Relaxed crystal structures

RbSbSe2 (C2/c), relaxed in r2SCANh:
{"group": "C2/c", "cell": {"a": 9.313, "b": 10.162, "c": 7.223, "beta": 120.34}, "sites": [["Rb", "4e", 0, 0.6504, 0.25], ["Sb", "4e", 0, 0.0822, 0.25], ["Se", "8f", 0.2021, 0.928, 0.214]]}
